Relaxed point defects in Hf5ZrN5 (C2/m)

Each is one defect in a periodic cell, named by the atoms that it adds and removes. Nearby atoms may have rearranged, and its site needn't be the most stable one. Unless it was free, the lattice is the bulk crystal's, which may come from another functional.

One interstitial B atom (BHf30N30Zr6), relaxed in r2SCAN with the lattice free:
67
Lattice="-3.0266 -6.8509 -6.0642 6.0533 0 12.1283 -10.1461 0 -0.0002" pbc="T T T"
N -7.062 -4.575 -4.034
Hf -2.022 -4.581 -4.042
Zr -9.143 -4.576 -3.009
N -4.06 -4.578 -3.021
Hf -6.11 -4.584 -2.046
N -1.062 -4.574 -2.048
N -6.117 -2.294 -1.992
N -8.095 -4.576 -0.995
Hf -2.996 -4.58 -1.031
Hf -8.101 -2.294 -1.008
N -3.047 -2.294 -0.994
Hf -0.008 -4.575 -0.003
Hf -5.081 -2.294 -0.003
Hf -0.008 -0.014 -0.003
Hf -7.165 -4.58 1.025
N -2.067 -4.576 0.99
N -7.115 -2.294 0.988
Hf -2.06 -2.294 1.002
Hf -7.165 -0.009 1.025
N -2.067 -0.012 0.99
N -9.1 -4.574 2.042
Hf -4.051 -4.584 2.04
Hf -9.126 -2.294 2.038
N -4.045 -2.294 1.987
N -9.1 -0.014 2.042
Hf -4.051 -0.005 2.04
N -6.101 -4.578 3.016
Zr -1.019 -4.576 3.003
Zr -6.112 -2.294 3.021
N -1.031 -2.294 3.026
N -6.101 -0.011 3.016
Zr -1.019 -0.012 3.003
N -3.1 -4.575 4.029
Hf 2.006 -4.581 4.037
Hf -3.084 -2.294 4.014
N 2.007 -2.294 4.025
N -3.1 -0.014 4.029
Hf 2.006 -0.008 4.037
Hf -5.086 -4.589 5.038
Hf 0.006 -2.294 5.045
Hf -5.086 0 5.038
N -0.01 -4.584 5.06
N -5.078 -2.294 5.055
N -0.01 -0.005 5.06
Hf -2.054 -4.533 6.061
B -2.054 -2.294 6.061
Hf 3.019 -2.294 6.062
Hf -2.054 -0.056 6.061
N -4.099 -4.584 7.063
Hf 0.978 -4.589 7.085
Hf -4.114 -2.294 7.078
N 0.97 -2.294 7.068
N -4.099 -0.005 7.063
Hf 0.978 0 7.085
Hf -1.025 -2.294 8.109
N 4.03 -2.294 8.098
N -1.008 -0.014 8.094
Hf 4.032 -0.008 8.086
N -3.077 -2.294 9.097
Zr 2.004 -2.294 9.102
Zr -3.09 -0.012 9.12
N 1.993 -0.011 9.107
Hf 5.017 -2.294 10.085
Hf -0.057 -0.005 10.083
N 4.992 -0.014 10.081
N -2.042 -0.012 11.133
Hf 3.057 -0.009 11.098
